Relaxed point defects in AuAl (Pnma)

Each is one defect in a periodic cell, named by the atoms that it adds and removes. Nearby atoms may have rearranged, and its site needn't be the most stable one. Unless it was free, the lattice is the bulk crystal's, which may come from another functional.

One interstitial H atom (Al8Au8H), relaxed in r2SCAN with the lattice free:
17
Lattice="-0.0001 6.8663 0 6.4418 -3.4331 -0.127 0.126 3.4332 -6.3408" pbc="T T T"
Al 2.158 2.571 -6.127
Al 2.321 6.004 -5.9
Au 0.245 4.327 -5.104
Au 0.245 7.681 -5.104
Au 3.239 0.982 -4.398
Au 3.239 4.159 -4.398
Al 5.166 6.004 -4.189
Al 5.353 2.571 -3.73
Al 1.22 4.366 -2.683
Al 1.22 7.641 -2.683
H 5.305 -0.863 -2.419
Au 3.288 2.57 -1.969
Au 3.29 6.004 -2.044
Au 6.28 2.571 -1.302
Au 0.209 2.57 -1.127
Al 4.382 0.828 -0.379
Al 4.382 4.313 -0.379
